Relaxed point defects in Sr6YRhB6O18 (R-3)

Each is one defect in a periodic cell, named by the atoms that it adds and removes. Nearby atoms may have rearranged, and its site needn't be the most stable one. Unless it was free, the lattice is the bulk crystal's, which may come from another functional.

One O vacancy (B24O71Rh4Sr24Y4, charge +2), loosely relaxed in r2SCAN:
127
Lattice="-6.1157 -10.5927 0 6.1157 -10.5927 0 0 -7.0618 12.1542" pbc="T T T"
Sr 2.273 -12.056 0.228
Sr 0.743 -17.175 0.264
Sr -2.957 -13.15 0.252
O 1.746 -14.594 0.531
O -0.473 -12.395 0.517
O -1.268 -15.474 0.589
B 1.576 -5.639 0.846
B 0.557 -9.112 0.856
B -2.003 -6.43 0.86
O 0.422 -19.482 1.27
O 1.647 -9.808 1.309
O 4.419 -12.799 1.398
O -4.937 -11.94 1.384
O -3.139 -6.976 1.383
O 1.682 -4.383 1.375
Rh -0.004 -14.136 1.535
O 1.864 -6.763 1.622
O -1.169 -5.634 1.639
O -2.965 -10.615 1.712
O 4.799 -10.437 1.683
O -0.497 -8.77 1.679
B -0.429 -19.958 2.186
B 4.713 -11.797 2.222
B -4.104 -11.177 2.193
O 0.469 -15.869 2.534
O -1.736 -13.624 2.541
O 1.251 -12.835 2.524
Sr 2.939 -15.131 2.796
Sr -0.665 -11.047 2.787
Sr -2.462 -16.039 2.874
Y 0.001 -7.029 3.027
Sr -5.453 -13.663 3.337
Sr -3.762 -8.486 3.333
O -0.563 -19.528 3.462
O -4.415 -11.025 3.544
Sr 2.977 -9.626 3.49
O 4.852 -11.913 3.57
B 0.461 -16.172 3.893
B -2.004 -13.48 3.903
B 1.498 -12.689 3.886
O 1.489 -16.915 4.39
O -3.167 -14.021 4.377
O 1.604 -11.426 4.392
O -1.747 -7.371 4.409
O 0.629 -5.363 4.432
O 1.094 -8.388 4.473
Rh -0.043 -21.22 4.604
O -2.945 -17.812 4.673
O -0.62 -15.806 4.678
O 4.638 -14.843 4.688
O 1.742 -13.8 4.673
O -1.168 -12.741 4.707
O -1.707 -9.746 4.736
B -1.525 -8.482 5.213
B 1.988 -7.636 5.226
B -0.47 -5.007 5.212
O 0.497 -22.912 5.584
O -1.771 -20.794 5.585
O 1.185 -19.901 5.562
Sr -0.639 -18.091 5.817
Sr -3.139 -11.578 5.831
Sr 3.728 -12.715 5.853
Y -0.009 -14.128 6.094
Sr 3.14 -16.662 6.358
Sr -3.768 -15.536 6.392
Sr 0.562 -10.167 6.37
O -1.252 -8.32 6.569
O 1.759 -7.43 6.572
O -0.491 -5.315 6.569
B 0.482 -23.226 6.945
B -2.032 -20.612 6.945
B 1.477 -19.751 6.919
O 1.641 -18.488 7.4
O -4.602 -13.371 7.435
O 2.918 -10.515 7.434
O 1.162 -15.487 7.468
O -1.757 -14.443 7.489
O 0.586 -12.456 7.49
Rh 0.009 -7.044 7.575
O -0.61 -22.889 7.725
O 1.711 -20.866 7.707
O -1.171 -19.851 7.716
O -1.644 -16.82 7.775
O 3.176 -14.228 7.8
O -1.506 -11.326 7.795
B -1.521 -15.557 8.276
B 2.003 -14.736 8.267
B -0.487 -12.09 8.283
O 0.535 -8.794 8.535
O 4.374 -17.227 8.589
O -4.854 -16.34 8.592
Sr 3.71 -19.736 8.809
Sr -3.126 -18.648 8.813
Sr -0.614 -25.181 8.858
Y -0.027 -21.211 9.134
Sr 0.585 -17.233 9.355
Sr -2.97 -13.103 9.386
Sr 2.348 -12.051 9.386
O -1.255 -15.408 9.634
O 1.717 -14.577 9.623
O -0.481 -12.395 9.644
B 4.097 -17.092 9.941
B -4.544 -16.174 9.932
B 0.497 -9.142 9.87
O 2.922 -17.579 10.435
O 1.516 -9.848 10.434
O 1.17 -22.541 10.526
O 0.57 -19.518 10.507
O -4.428 -14.927 10.453
O -1.754 -21.623 10.564
Rh -0.008 -14.124 10.636
O -0.608 -8.789 10.635
O -4.286 -17.299 10.713
O 3.167 -21.25 10.831
O -1.544 -18.438 10.82
O 4.952 -16.369 10.763
O -1.615 -23.999 10.926
B 2.016 -21.783 11.317
B -0.503 -19.161 11.307
B -1.522 -22.717 11.38
O 0.468 -15.887 11.644
Sr 2.894 -15.172 11.724
O -1.738 -13.664 11.662
O 1.265 -12.844 11.654
Sr -0.62 -11.036 11.839
Sr -2.288 -16.203 11.88
Y 0.113 -7.182 11.947

One O vacancy (B24O71Rh4Sr24Y4), loosely relaxed in r2SCAN:
127
Lattice="-6.1157 -10.5927 0 6.1157 -10.5927 0 0 -7.0618 12.1542" pbc="T T T"
Y 6.112 -10.603 0.019
Sr 2.325 -12.077 0.217
Sr -2.962 -13.155 0.254
Sr 0.673 -17.241 0.367
O -1.231 -15.458 0.539
O 1.747 -14.6 0.497
O -0.473 -12.407 0.475
B 0.452 -9.102 0.835
B -2.001 -6.482 0.841
B 1.576 -5.641 0.829
O 4.291 -10.939 1.302
O 1.488 -9.857 1.292
O -3.157 -7.01 1.334
O 1.671 -4.388 1.346
O -4.912 -11.956 1.354
Rh 0.014 -14.132 1.509
O 0.538 -19.612 1.614
O 1.862 -6.767 1.605
O -1.154 -5.726 1.632
O 4.463 -13.303 1.684
O -2.908 -10.674 1.663
O -0.589 -8.721 1.66
B 4.548 -12.022 2.134
B -4.074 -11.186 2.149
O 0.52 -15.833 2.51
O -1.726 -13.663 2.514
O 1.278 -12.836 2.502
B -0.298 -19.514 2.715
O -1.227 -18.554 2.829
Sr -2.337 -16.172 2.841
Sr 2.994 -15.112 2.761
Sr -0.623 -11.066 2.75
Y 0.067 -7.014 3.037
Sr 3.04 -9.664 3.293
Sr -3.572 -8.541 3.302
Sr 0.608 -3.011 3.329
O 4.817 -11.783 3.473
O -4.371 -11.032 3.497
B 0.53 -16.156 3.863
B -2.014 -13.504 3.87
B 1.522 -12.669 3.867
Rh -0.037 -20.962 4.31
O 1.551 -16.924 4.328
O -3.173 -14.029 4.352
O 1.585 -11.398 4.353
O 1.208 -8.374 4.44
O -1.668 -7.365 4.445
O 0.563 -5.323 4.428
O -0.53 -15.771 4.666
O 1.783 -13.761 4.67
O -1.18 -12.741 4.668
O -1.65 -9.742 4.733
O -3.025 -17.518 4.825
O 4.547 -14.881 4.754
B -1.485 -8.485 5.238
B -0.512 -4.997 5.237
B 2 -7.59 5.268
O -1.775 -20.509 5.439
O 1.25 -19.779 5.45
O 0.392 -23.086 5.586
Sr -0.681 -18.053 5.73
Sr 3.848 -12.635 5.785
Sr -3.225 -11.608 5.783
Y 0.006 -14.081 6.061
Sr 3.13 -16.625 6.332
Sr 0.629 -10.127 6.345
Sr -3.801 -15.529 6.357
O -1.247 -8.34 6.599
O 1.717 -7.532 6.631
O -0.477 -5.314 6.597
B -2.016 -20.511 6.817
B 1.495 -19.673 6.821
B 0.483 -23.311 6.927
O 2.98 -10.531 7.306
O 1.642 -18.432 7.365
O -1.746 -14.456 7.445
O 1.159 -15.452 7.452
O -4.551 -13.355 7.478
O 0.57 -12.398 7.475
O 1.708 -20.802 7.604
Rh -0.009 -7.056 7.617
O -1.168 -19.816 7.666
O -0.586 -22.936 7.757
O -1.652 -16.832 7.773
O 3.169 -14.189 7.787
O -1.56 -11.34 7.783
B -1.529 -15.56 8.243
B 2.005 -14.712 8.255
B -0.515 -12.062 8.269
O 4.365 -17.204 8.614
O -4.866 -16.363 8.637
O 0.469 -8.793 8.609
Sr 3.724 -19.74 8.806
Sr -3.146 -18.656 8.821
Sr -0.626 -25.178 8.882
Y -0.004 -21.214 9.049
Sr 0.577 -17.228 9.323
Sr 2.363 -12.047 9.343
Sr -2.978 -13.132 9.391
O -1.283 -15.392 9.608
O 1.719 -14.573 9.615
O -0.49 -12.377 9.629
B 4.079 -17.068 9.965
B -4.603 -16.223 9.995
B 0.484 -9.109 9.965
O 2.893 -17.554 10.429
O 1.519 -9.865 10.435
O 1.149 -22.56 10.505
O -1.735 -21.615 10.512
O 0.574 -19.522 10.463
O -4.48 -14.972 10.522
Rh -0.019 -14.119 10.613
O 3.155 -21.271 10.791
O -1.533 -18.43 10.784
O -4.368 -17.343 10.776
O 4.92 -16.329 10.789
O -0.585 -8.751 10.769
O -1.656 -23.993 10.914
B -1.509 -22.705 11.337
B 2.001 -21.804 11.287
B -0.495 -19.168 11.269
O 0.413 -15.867 11.625
O -1.747 -13.681 11.635
O 1.269 -12.86 11.632
Sr -2.334 -16.221 11.844
Sr 2.868 -15.188 11.772
Sr -0.61 -11.054 11.874

One O vacancy (B24O71Rh4Sr24Y4, charge +1, atomic moments summing to 0.9 μB), loosely relaxed in r2SCAN:
127
Lattice="-6.1157 -10.5927 0 6.1157 -10.5927 0 0 -7.0618 12.1542" pbc="T T T"
Sr 0.653 -17.256 0.337
Sr -2.918 -13.203 0.274
Sr 2.299 -12.062 0.263
O -0.451 -12.418 0.524
O -1.243 -15.452 0.555
O 1.771 -14.599 0.551
B 0.511 -9.107 0.889
B -2.014 -6.434 0.874
B 1.539 -5.627 0.862
O 4.53 -12.761 1.331
O 0.532 -19.63 1.37
O -4.85 -11.988 1.402
O 1.544 -9.867 1.364
O -3.155 -6.984 1.379
O 1.669 -4.37 1.367
Rh 0.016 -14.151 1.543
O 4.695 -10.397 1.591
B -0.768 -19.649 1.741
O -2.914 -10.619 1.731
O -0.552 -8.741 1.693
O 1.757 -6.746 1.655
O -1.2 -5.627 1.665
O -1.587 -18.619 1.98
B 4.733 -11.734 2.171
B -4.043 -11.204 2.218
O -1.725 -13.691 2.542
O 1.285 -12.865 2.542
O 0.468 -15.88 2.553
Sr -2.365 -16.216 2.81
Sr 2.918 -15.161 2.821
Sr -0.63 -11.06 2.792
Y -0.022 -7.015 3.061
Sr -5.442 -13.646 3.341
Sr -3.703 -8.554 3.31
Sr 2.995 -9.554 3.437
O 4.847 -11.838 3.515
O -4.349 -11.085 3.568
B 0.466 -16.194 3.91
B -1.997 -13.539 3.901
B 1.524 -12.686 3.905
O 1.486 -16.961 4.387
O -3.156 -14.065 4.388
O 1.609 -11.414 4.385
O -1.765 -7.395 4.443
O 1.112 -8.358 4.494
O 0.598 -5.35 4.462
Rh 0.003 -21.169 4.578
O -0.595 -15.814 4.71
O 4.577 -14.894 4.718
O 1.772 -13.785 4.709
O -1.161 -12.778 4.698
O -2.922 -17.789 4.751
O -1.676 -9.769 4.769
B -1.527 -8.501 5.247
B -0.494 -5.005 5.243
B 2.003 -7.625 5.266
O -1.748 -20.624 5.533
O 1.208 -19.823 5.535
O 0.426 -23.141 5.597
Sr 3.819 -12.678 5.828
Sr -3.172 -11.633 5.829
Sr -0.626 -18.037 5.931
Y 0.01 -14.116 6.108
Sr 3.14 -16.658 6.375
Sr -3.768 -15.527 6.392
Sr 0.58 -10.167 6.365
O -1.257 -8.324 6.602
O 1.754 -7.427 6.611
O -0.497 -5.307 6.606
B -2.018 -20.568 6.901
B 1.5 -19.711 6.895
B 0.493 -23.328 6.961
O 1.638 -18.462 7.426
O 2.955 -10.541 7.374
O 1.164 -15.488 7.497
O -1.734 -14.459 7.508
O -4.547 -13.375 7.507
O 0.588 -12.442 7.501
Rh 0.01 -7.047 7.61
O 1.731 -20.841 7.66
O -1.167 -19.853 7.734
O -0.578 -22.935 7.762
O -1.642 -16.832 7.829
O 3.171 -14.212 7.803
O -1.516 -11.338 7.81
B -1.507 -15.562 8.308
B 2.014 -14.738 8.292
B -0.488 -12.087 8.297
O 0.56 -8.809 8.532
O 4.382 -17.214 8.645
O -4.86 -16.345 8.626
Sr 3.714 -19.743 8.821
Sr -3.107 -18.664 8.846
Sr -0.629 -25.204 8.902
Y 0.014 -21.23 9.107
Sr 0.63 -17.211 9.418
Sr -2.962 -13.128 9.433
Sr 2.382 -12.073 9.372
O -1.24 -15.407 9.665
O 1.749 -14.597 9.655
O -0.47 -12.398 9.656
B 0.522 -9.171 9.862
B 4.128 -17.1 10.01
B -4.553 -16.202 9.971
O 1.558 -9.852 10.426
O -1.726 -21.615 10.528
O 0.595 -19.532 10.513
O 2.954 -17.592 10.501
O -4.419 -14.963 10.506
O 1.155 -22.567 10.562
O -0.59 -8.843 10.623
O -4.289 -17.339 10.733
Rh 0.016 -14.126 10.658
O 3.163 -21.287 10.827
O -1.508 -18.429 10.84
O 5.003 -16.403 10.832
O -1.619 -23.989 10.908
B -1.495 -22.706 11.349
B 2.014 -21.812 11.338
B -0.476 -19.174 11.316
O 0.49 -15.864 11.682
O -1.72 -13.667 11.682
O 1.279 -12.84 11.657
Sr -0.626 -11.06 11.848
Sr -2.308 -16.203 11.895
Sr 2.956 -15.167 11.887
Y 0.15 -7.297 12.009

One O vacancy (B24O71Rh4Sr24Y4, charge +2), relaxed in HSE06:
127
Lattice="-6.1157 -10.5927 0 6.1157 -10.5927 0 0 -7.0618 12.1542" pbc="T T T"
Sr 2.29 -12.058 0.248
Sr 0.667 -17.242 0.307
Sr -2.94 -13.206 0.26
O -1.229 -15.45 0.53
O 1.735 -14.585 0.52
O -0.475 -12.439 0.506
B -2.013 -6.437 0.848
B 1.519 -5.618 0.84
B 0.504 -9.09 0.866
O 1.537 -9.855 1.326
O -3.154 -6.996 1.336
O 1.643 -4.357 1.329
O 0.493 -19.613 1.397
O 4.487 -12.779 1.38
O -4.873 -11.965 1.419
Rh 0.002 -14.152 1.521
O 1.745 -6.72 1.646
O -2.943 -10.595 1.739
O 4.72 -10.428 1.666
O -0.548 -8.736 1.684
O -1.215 -5.635 1.652
B -0.806 -19.664 1.755
O -1.637 -18.66 2.016
B 4.765 -11.77 2.208
B -4.068 -11.178 2.22
O 0.473 -15.856 2.533
O -1.723 -13.714 2.521
O 1.24 -12.868 2.521
Sr -2.356 -16.235 2.794
Sr 2.924 -15.13 2.792
Sr -0.651 -11.06 2.762
Y -0.028 -7.006 3.048
Sr -5.412 -13.71 3.297
Sr -3.654 -8.513 3.276
Sr 2.909 -9.542 3.407
O 4.952 -11.912 3.547
O -4.358 -11.037 3.576
B 0.474 -16.189 3.881
B -2.003 -13.561 3.871
B 1.486 -12.688 3.873
O 1.481 -16.973 4.352
O -3.159 -14.086 4.358
O 1.596 -11.42 4.357
O -1.755 -7.389 4.438
O 1.101 -8.335 4.487
O 0.573 -5.349 4.459
Rh 0.04 -21.272 4.622
O -0.582 -15.812 4.688
O 4.58 -14.857 4.734
O 1.737 -13.783 4.677
O -1.174 -12.794 4.667
O -2.927 -17.798 4.767
O -1.66 -9.752 4.768
B -1.513 -8.485 5.246
B -0.512 -5.004 5.245
B 1.987 -7.613 5.268
O 0.545 -22.914 5.538
O -1.678 -20.703 5.496
O 1.13 -19.873 5.519
Sr 3.705 -12.691 5.818
Sr -3.072 -11.609 5.826
Sr -0.631 -17.978 5.946
Y -0.006 -14.116 6.087
Sr 3.128 -16.658 6.355
Sr -3.769 -15.537 6.376
Sr 0.578 -10.151 6.36
O -1.251 -8.306 6.596
O 1.721 -7.411 6.603
O -0.52 -5.325 6.596
B 0.503 -23.202 6.924
B -2.005 -20.593 6.864
B 1.459 -19.719 6.876
O 2.955 -10.553 7.298
O 1.595 -18.461 7.362
O -4.582 -13.345 7.386
O 1.167 -15.47 7.475
O -1.749 -14.453 7.493
O 0.567 -12.435 7.477
O 1.712 -20.83 7.645
Rh -0.006 -7.034 7.601
O -0.583 -22.859 7.675
O -1.191 -19.854 7.693
O -1.654 -16.812 7.831
O 3.152 -14.178 7.803
O -1.521 -11.332 7.813
B -1.513 -15.544 8.303
B 1.997 -14.713 8.28
B -0.495 -12.089 8.287
O 0.54 -8.773 8.536
O 4.39 -17.208 8.642
O -4.897 -16.334 8.607
Sr 3.716 -19.735 8.818
Sr -3.12 -18.647 8.832
Sr -0.647 -25.174 8.861
Y -0.007 -21.191 9.113
Sr 0.633 -17.191 9.419
Sr -2.98 -13.11 9.408
Sr 2.359 -12.05 9.368
O -1.234 -15.379 9.649
O 1.717 -14.578 9.635
O -0.473 -12.409 9.637
B -4.581 -16.171 9.943
B 0.526 -9.142 9.862
B 4.121 -17.104 10
O 1.569 -9.828 10.396
O 1.155 -22.531 10.517
O -1.73 -21.626 10.507
O 0.562 -19.506 10.496
O 2.943 -17.599 10.47
O -4.448 -14.926 10.456
Rh 0.007 -14.114 10.646
O -0.569 -8.822 10.644
O -4.309 -17.291 10.72
O 3.152 -21.261 10.822
O -1.538 -18.428 10.843
O 4.978 -16.413 10.841
O -1.612 -23.989 10.893
B -1.49 -22.709 11.331
B 1.999 -21.786 11.314
B -0.503 -19.168 11.311
O 1.255 -12.845 11.643
O 0.474 -15.829 11.669
O -1.709 -13.656 11.661
Sr -0.646 -11.051 11.835
Sr -2.308 -16.197 11.873
Sr 2.941 -15.146 11.86
Y 0.157 -7.259 12.004

One O vacancy (B24O71Rh4Sr24Y4, charge +1, atomic moments summing to 0.9 μB), loosely relaxed in HSE06:
127
Lattice="-6.1157 -10.5927 0 6.1157 -10.5927 0 0 -7.0618 12.1542" pbc="T T T"
Sr 2.286 -12.056 0.241
Sr 0.663 -17.244 0.311
Sr -2.933 -13.208 0.251
O -1.231 -15.434 0.533
O 1.742 -14.579 0.528
O -0.463 -12.434 0.504
B 1.515 -5.609 0.836
B 0.514 -9.092 0.864
B -2.021 -6.441 0.851
O 0.495 -19.609 1.346
O 4.515 -12.749 1.32
O 1.55 -9.852 1.322
O -3.161 -7 1.341
O 1.638 -4.348 1.325
O -4.844 -11.962 1.377
Rh 0.007 -14.141 1.522
O 4.692 -10.396 1.576
O 1.741 -6.712 1.639
O -1.225 -5.633 1.649
B -0.801 -19.652 1.723
O -2.927 -10.586 1.73
O -0.537 -8.737 1.681
O -1.619 -18.635 1.987
B 4.73 -11.727 2.155
B -4.052 -11.179 2.203
O 0.465 -15.849 2.535
O -1.716 -13.694 2.523
O 1.255 -12.867 2.524
Sr -2.369 -16.218 2.791
Sr 2.913 -15.141 2.806
Sr -0.646 -11.052 2.775
Y -0.03 -7.002 3.044
Sr -5.437 -13.637 3.326
Sr -3.706 -8.538 3.297
Sr 2.966 -9.542 3.421
O 4.853 -11.826 3.494
O -4.367 -11.072 3.547
B 0.476 -16.178 3.884
B -2.005 -13.551 3.875
B 1.497 -12.666 3.879
O 1.501 -16.94 4.346
O -3.162 -14.086 4.346
O 1.566 -11.39 4.341
O -1.762 -7.41 4.423
O 0.563 -5.336 4.443
O 1.113 -8.33 4.475
Rh -0.002 -21.169 4.56
O -2.938 -17.753 4.749
O -0.577 -15.811 4.694
O 4.542 -14.902 4.724
O 1.757 -13.749 4.693
O -1.187 -12.788 4.682
O -1.672 -9.769 4.771
B -1.519 -8.5 5.238
B -0.522 -5.007 5.233
B 1.99 -7.596 5.255
O -1.742 -20.601 5.504
O 1.177 -19.813 5.514
O 0.421 -23.141 5.584
Sr 3.825 -12.682 5.812
Sr -3.178 -11.62 5.815
Sr -0.646 -18.027 5.915
Y 0.004 -14.104 6.085
Sr 0.58 -10.163 6.346
Sr 3.13 -16.655 6.35
Sr -3.786 -15.506 6.371
O -1.242 -8.311 6.585
O 1.731 -7.401 6.594
O -0.514 -5.321 6.589
B 0.505 -23.325 6.94
B -2.029 -20.571 6.866
B 1.478 -19.691 6.867
O 2.951 -10.564 7.322
O 1.615 -18.443 7.392
O 1.17 -15.462 7.475
O -1.73 -14.475 7.482
O -4.528 -13.359 7.477
O 0.557 -12.43 7.481
O 1.713 -20.812 7.636
Rh 0.001 -7.038 7.588
O -0.558 -22.938 7.749
O -1.196 -19.864 7.716
O -1.627 -16.834 7.831
O 3.161 -14.182 7.806
O -1.541 -11.341 7.812
B -1.498 -15.561 8.295
B 2.004 -14.712 8.28
B -0.511 -12.088 8.286
O 0.555 -8.775 8.518
O 4.392 -17.222 8.627
O -4.892 -16.346 8.608
Sr 3.707 -19.743 8.803
Sr -3.11 -18.653 8.832
Sr -0.646 -25.194 8.884
Y 0.005 -21.223 9.083
Sr 2.372 -12.051 9.348
Sr 0.63 -17.206 9.405
Sr -2.977 -13.125 9.413
O -1.227 -15.388 9.645
O 1.719 -14.572 9.635
O -0.479 -12.412 9.637
B 0.531 -9.149 9.842
B -4.576 -16.188 9.944
B 4.12 -17.11 9.984
O 1.57 -9.834 10.385
O 1.162 -22.541 10.534
O -1.726 -21.632 10.503
O 0.564 -19.521 10.491
O 2.944 -17.606 10.458
O -4.446 -14.948 10.469
O -0.571 -8.833 10.614
O -4.304 -17.312 10.713
Rh 0.007 -14.117 10.652
O 3.152 -21.257 10.826
O -1.532 -18.432 10.841
O 4.977 -16.415 10.818
O -1.606 -23.994 10.914
B -1.487 -22.706 11.335
B 2.003 -21.787 11.321
B -0.497 -19.176 11.304
O 1.252 -12.837 11.638
O 0.482 -15.834 11.665
O -1.712 -13.67 11.666
Sr -0.645 -11.049 11.834
Sr -2.309 -16.201 11.881
Sr 2.942 -15.157 11.868
Y 0.149 -7.275 11.994

One O vacancy (B24O71Rh4Sr24Y4), loosely relaxed in HSE06:
127
Lattice="-6.1157 -10.5927 0 6.1157 -10.5927 0 0 -7.0618 12.1542" pbc="T T T"
Y -0.002 -0.018 0.026
Sr -2.971 -13.167 0.25
Sr 2.321 -12.066 0.218
Sr 0.687 -17.234 0.356
O -1.212 -15.444 0.534
O 1.729 -14.585 0.496
O -0.478 -12.43 0.474
B 0.469 -9.093 0.83
B -1.999 -6.5 0.835
B 1.563 -5.635 0.821
O 4.303 -10.961 1.3
O 1.51 -9.845 1.27
O -3.154 -7.039 1.309
O 1.654 -4.38 1.325
O -4.895 -11.94 1.352
Rh 0.014 -14.132 1.503
O 0.52 -19.615 1.626
O 1.854 -6.747 1.604
O -1.172 -5.743 1.637
O 4.48 -13.312 1.705
O -2.911 -10.648 1.686
O -0.563 -8.727 1.664
B 4.562 -12.03 2.141
B -4.078 -11.167 2.157
O 0.518 -15.815 2.51
O -1.708 -13.677 2.516
O 1.254 -12.846 2.503
B -0.31 -19.523 2.717
O -1.248 -18.583 2.842
Sr -2.332 -16.187 2.837
Sr 3.001 -15.106 2.767
Sr -0.632 -11.062 2.754
Y 0.064 -7.014 3.035
Sr 3.032 -9.683 3.286
Sr -3.575 -8.53 3.309
Sr 0.621 -3.007 3.323
O 4.829 -11.776 3.472
O -4.388 -11.021 3.498
B 0.545 -16.147 3.858
B -2.01 -13.521 3.865
B 1.502 -12.661 3.861
Rh -0.039 -20.968 4.312
O 1.574 -16.904 4.31
O -3.168 -14.051 4.335
O 1.556 -11.387 4.332
O 1.232 -8.349 4.436
O -1.658 -7.383 4.442
O 0.54 -5.319 4.424
O -0.509 -15.776 4.669
O 1.773 -13.737 4.673
O -1.194 -12.758 4.672
O -3.024 -17.483 4.847
O 4.526 -14.899 4.777
O -1.644 -9.747 4.751
B -1.474 -8.49 5.244
B -0.526 -5.011 5.243
B 2.004 -7.565 5.274
O -1.764 -20.504 5.432
O 1.217 -19.772 5.444
O 0.402 -23.112 5.591
Sr -0.694 -18.047 5.741
Sr 3.867 -12.652 5.785
Sr -3.22 -11.601 5.783
Y 0.009 -14.078 6.06
Sr 3.121 -16.628 6.328
Sr 0.639 -10.13 6.337
Sr -3.809 -15.519 6.361
O -1.225 -8.333 6.598
O 1.701 -7.514 6.629
O -0.481 -5.337 6.597
B -2.019 -20.523 6.801
B 1.473 -19.66 6.807
B 0.499 -23.321 6.93
O 1.615 -18.418 7.346
O 2.982 -10.557 7.276
O 1.173 -15.431 7.45
O -1.737 -14.478 7.443
O -4.531 -13.351 7.478
O 0.547 -12.393 7.472
O 1.695 -20.78 7.593
Rh -0.01 -7.056 7.615
O -1.19 -19.835 7.668
O -0.561 -22.942 7.76
O -1.631 -16.841 7.799
O 3.167 -14.165 7.811
O -1.58 -11.353 7.807
B -1.513 -15.566 8.254
B 2.004 -14.694 8.263
B -0.528 -12.072 8.276
O 4.384 -17.219 8.617
O -4.89 -16.372 8.636
O 0.473 -8.77 8.608
Sr 3.722 -19.749 8.8
Sr -3.14 -18.643 8.826
Sr -0.632 -25.178 8.89
Y -0.006 -21.211 9.049
Sr 0.585 -17.233 9.324
Sr 2.358 -12.03 9.34
Sr -2.985 -13.138 9.395
O -1.26 -15.382 9.61
O 1.701 -14.559 9.616
O -0.491 -12.402 9.628
B 4.085 -17.082 9.961
B -4.618 -16.214 9.987
B 0.5 -9.1 9.955
O 2.898 -17.569 10.412
O 1.54 -9.852 10.41
O 1.166 -22.536 10.495
O -1.729 -21.642 10.5
O 0.553 -19.518 10.459
O -4.496 -14.96 10.498
Rh -0.019 -14.12 10.623
O 3.153 -21.246 10.81
O -1.547 -18.441 10.805
O -4.377 -17.318 10.778
O 4.912 -16.347 10.794
O -0.559 -8.759 10.772
O -1.628 -24.003 10.935
B -1.492 -22.711 11.34
B 1.998 -21.782 11.292
B -0.506 -19.179 11.275
O 0.419 -15.846 11.627
O -1.728 -13.693 11.635
O 1.249 -12.866 11.632
Sr 2.874 -15.178 11.766
Sr -2.333 -16.229 11.852
Sr -0.62 -11.054 11.884

One interstitial H atom (B24HO72Rh4Sr24Y4, charge +1), loosely relaxed in r2SCAN:
129
Lattice="-6.1157 -10.5927 0 6.1157 -10.5927 0 0 -7.0618 12.1542" pbc="T T T"
Sr 0.916 -17.11 0.213
Sr -2.978 -13.13 0.273
Sr 2.364 -12.048 0.263
O 1.768 -14.594 0.497
O -0.499 -12.43 0.52
O -1.213 -15.55 0.604
B 0.463 -9.115 0.847
B 1.531 -5.636 0.839
B -1.965 -6.459 0.857
H -1.387 -17.599 1.054
O 0.539 -19.378 1.336
O 1.516 -9.845 1.311
O 1.675 -4.374 1.347
O -4.964 -11.934 1.391
O 4.368 -10.862 1.397
O -3.092 -7.008 1.392
Rh 0.018 -14.163 1.532
O 1.767 -6.755 1.623
O -1.117 -5.687 1.63
O 4.451 -13.248 1.671
O -2.956 -10.666 1.704
O -0.591 -8.757 1.665
O -1.553 -18.256 1.772
B -0.453 -19.093 2.2
B 4.583 -11.991 2.179
B -4.116 -11.186 2.192
O 0.567 -15.866 2.525
O -1.721 -13.679 2.539
O 1.262 -12.844 2.516
Sr 3.014 -15.105 2.779
Sr -0.63 -11.056 2.764
Sr -2.534 -16.07 2.901
Y 0.005 -7.068 3.045
Sr 3.081 -9.636 3.346
Sr -3.715 -8.523 3.333
Sr 0.58 -3.06 3.309
O -0.547 -19.451 3.5
O 4.819 -11.856 3.545
O -4.403 -11.022 3.544
B 0.496 -16.182 3.876
B -2.008 -13.495 3.891
B 1.522 -12.688 3.876
O 1.485 -16.959 4.402
O -3.185 -14 4.373
O 1.634 -11.422 4.371
O 1.159 -8.417 4.448
O -1.741 -7.375 4.446
O 0.615 -5.372 4.431
Rh -0.033 -21.177 4.551
O -0.597 -15.796 4.64
O -2.948 -17.738 4.746
O 4.632 -14.845 4.731
O 1.762 -13.796 4.671
O -1.167 -12.746 4.687
O -1.684 -9.752 4.728
B -1.522 -8.497 5.233
B 2.008 -7.661 5.242
B -0.47 -5.017 5.227
O 0.452 -22.884 5.565
O -1.761 -20.73 5.569
O 1.222 -19.901 5.56
Sr -0.627 -18.086 5.807
Sr 3.74 -12.674 5.826
Sr -3.153 -11.586 5.803
Y -0.002 -14.128 6.069
Sr 3.134 -16.653 6.355
Sr -3.781 -15.57 6.381
Sr 0.604 -10.149 6.354
O -1.251 -8.352 6.589
O 1.74 -7.506 6.596
O -0.478 -5.335 6.581
B 0.473 -23.216 6.923
B -2.023 -20.585 6.931
B 1.495 -19.748 6.921
O 1.65 -18.486 7.41
O -4.602 -13.368 7.386
O 2.938 -10.516 7.429
O 1.154 -15.483 7.468
O -1.758 -14.462 7.458
O 0.59 -12.442 7.472
Rh -0.004 -7.066 7.595
O -0.602 -22.887 7.732
O 1.719 -20.862 7.714
O -1.173 -19.834 7.727
O -1.663 -16.835 7.78
O 3.166 -14.22 7.798
O -1.52 -11.34 7.773
B -1.53 -15.567 8.261
B 1.995 -14.732 8.27
B -0.486 -12.08 8.263
O 4.367 -17.22 8.596
O -4.866 -16.368 8.605
O 0.483 -8.796 8.595
Sr 3.744 -19.732 8.82
Sr -3.153 -18.651 8.833
Sr -0.63 -25.187 8.853
Y -0.031 -21.198 9.131
Sr -2.956 -13.105 9.336
Sr 0.575 -17.238 9.362
Sr 2.342 -12.052 9.397
O -1.277 -15.401 9.62
O 1.709 -14.58 9.626
O -0.478 -12.382 9.625
B 4.083 -17.074 9.949
B -4.572 -16.2 9.953
B 0.491 -9.1 9.951
O 2.902 -17.564 10.427
O -4.414 -14.935 10.433
O 1.229 -22.51 10.474
O 0.579 -19.522 10.524
O 1.518 -9.846 10.451
O -1.739 -21.659 10.594
Rh -0.026 -14.118 10.62
O -0.581 -8.729 10.747
O 3.2 -21.19 10.822
O -1.538 -18.445 10.82
O -4.353 -17.305 10.759
O 4.925 -16.332 10.759
O -1.624 -24.04 10.953
B 2.052 -21.741 11.283
B -0.499 -19.175 11.321
B -1.511 -22.759 11.4
O 0.409 -15.875 11.638
O -1.757 -13.653 11.641
O 1.246 -12.844 11.64
Sr 2.849 -15.229 11.782
Sr -2.328 -16.214 11.869
Sr -0.611 -11.024 11.872
Y 0.005 -7.067 12.123
